Relaxed surfaces of Au2Cs2Pd (Cmce)

Miller indices refer to the conventional cell with roughly a = 5.5 Å, b = 12.3 Å, c = 8.8 Å. A slab's termination, or an adsorbate's site, needn't be the most stable one. Unless it was free, the lattice is the bulk crystal's, which may come from another functional.

A (010) slab (12 Au, 12 Cs and 6 Pd atoms), relaxed in r2SCAN+rVV10:
30
Lattice="5.4978 0 0 0 8.8399 0 0 0 32.5902" pbc="T T F"
Cs 2.749 5.002 8.104
Cs 0 8.257 8.104
Au 1.374 2.21 9.471
Au 4.123 2.21 9.471
Pd 2.749 0.005 10.251
Pd 0 4.415 10.251
Au 1.374 6.63 10.959
Au 4.123 6.63 10.959
Cs 0 0.782 12.254
Cs 2.749 3.638 12.254
Cs 0 5.24 14.27
Cs 2.749 8.02 14.27
Au 1.374 2.21 15.466
Au 4.123 2.21 15.466
Pd 0 0 16.295
Pd 2.749 4.42 16.295
Au 1.374 6.63 17.124
Au 4.123 6.63 17.124
Cs 2.749 0.82 18.32
Cs 0 3.6 18.32
Cs 2.749 5.202 20.336
Cs 0 8.058 20.336
Au 1.374 2.21 21.631
Au 4.123 2.21 21.631
Pd 0 4.425 22.339
Pd 2.749 8.835 22.339
Au 1.374 6.63 23.119
Au 4.123 6.63 23.119
Cs 0 0.582 24.486
Cs 2.749 3.837 24.486

A (001) slab (16 Au, 16 Cs and 8 Pd atoms), relaxed in r2SCAN+rVV10:
40
Lattice="6.69 0 0 2.1719 10.0245 0 0 0 34.0598" pbc="T T F"
Au 6.781 2.907 8.443
Au 4.521 7.92 8.443
Cs 3.298 4.352 8.837
Cs 7.729 9.364 8.837
Pd 5.447 2.301 10.581
Pd 3.188 7.314 10.581
Cs 1.916 0.713 10.932
Cs 6.347 5.726 10.932
Au 5.259 0.678 12.652
Au 4.105 3.233 12.654
Au 3 5.691 12.652
Au 1.846 8.245 12.654
Cs 7.297 3.137 13.911
Cs 5.038 8.149 13.911
Pd 4.331 4.813 14.856
Pd 8.762 9.826 14.856
Cs 3.641 1.487 15.662
Cs 8.072 6.499 15.662
Au 6.842 1.423 17.029
Au 5.712 3.929 17.03
Au 4.583 6.435 17.029
Au 3.453 8.941 17.03
Cs 2.511 3.993 18.397
Cs 6.942 9.005 18.397
Pd 5.461 2.307 19.204
Pd 3.202 7.32 19.204
Cs 1.736 0.631 20.149
Cs 6.167 5.643 20.149
Au 5.235 0.727 21.406
Au 4.13 3.184 21.407
Au 2.976 5.739 21.406
Au 1.871 8.197 21.407
Cs 0.787 3.219 23.127
Cs 5.218 8.232 23.127
Pd 4.318 4.807 23.479
Pd 8.748 9.82 23.479
Cs 4.427 1.846 25.223
Cs 2.168 6.858 25.223
Au 1.22 0.401 25.617
Au 5.651 5.414 25.617

A (041) slab (16 Au, 16 Cs and 8 Pd atoms), relaxed in r2SCAN+rVV10 with the first 20 atoms held:
40
Lattice="5.4978 0 0 2.7489 18.7023 0 0 0 30.2626" pbc="T T F"
Cs 5.498 16.392 12.517
Cs 2.749 2.549 13.049
Au 1.374 5.789 13.15
Au 4.123 5.789 13.15
Pd 2.749 8.156 13.237
Au 4.123 10.524 13.323
Au 6.872 10.524 13.323
Cs 2.749 13.764 13.424
Cs 2.749 18.623 13.956
Pd 5.498 3.978 14.678
Cs 5.498 8.035 15.4
Cs 5.498 12.894 15.932
Au 4.123 16.134 16.033
Au 6.872 16.134 16.033
Pd 5.498 18.502 16.119
Au 1.374 2.167 16.206
Au 4.123 2.167 16.206
Cs 2.749 5.407 16.307
Cs 2.749 10.266 16.839
Pd 2.749 14.324 17.561
Cs 5.498 16.615 8.208
Cs 2.749 11.061 10.088
Au 4.134 14.16 10.318
Au 6.861 14.16 10.318
Pd 2.749 16.472 10.408
Au 1.388 0.11 10.556
Au 4.11 0.11 10.556
Cs 5.498 8.073 11.083
Pd 5.498 12.323 11.812
Cs 2.749 18.485 18.27
Cs 5.498 4.166 18.906
Pd 5.498 10.135 18.938
Au 1.362 7.793 18.956
Au 4.136 7.793 18.956
Au 4.121 12.48 19.032
Au 6.874 12.48 19.032
Cs 5.498 15.578 19.31
Pd 2.749 5.841 20.147
Cs 2.749 10.174 21.183
Cs 5.498 6.629 22.03
